Relaxed structures: ZnTe/CdSe on CdSe(001)

Each layer is strained to the substrate's lattice, and an alloy is one quasirandom cell.

A superlattice of the two layers (Cd6Se6Te6Zn6), relaxed in r2SCAN:
24
Lattice="4.324 0 0 0 4.324 0 0 0 36.5288" pbc="T T T"
Zn 0 0 0.765
Te 2.162 0 2.268
Zn 2.162 2.162 3.78
Te 0 2.162 5.293
Zn 0 0 6.806
Te 2.162 0 8.317
Zn 2.162 2.162 9.829
Te 0 2.162 11.343
Zn 0 0 12.858
Te 2.162 0 14.372
Zn 2.162 2.162 15.89
Te 0 2.162 17.389
Cd 0 0 19.162
Se 2.162 0 20.697
Cd 2.162 2.162 22.23
Se 0 2.162 23.757
Cd 0 0 25.287
Se 2.162 0 26.815
Cd 2.162 2.162 28.346
Se 0 2.162 29.876
Cd 0 0 31.407
Se 2.162 0 32.939
Cd 2.162 2.162 34.472
Se 0 2.162 36.016
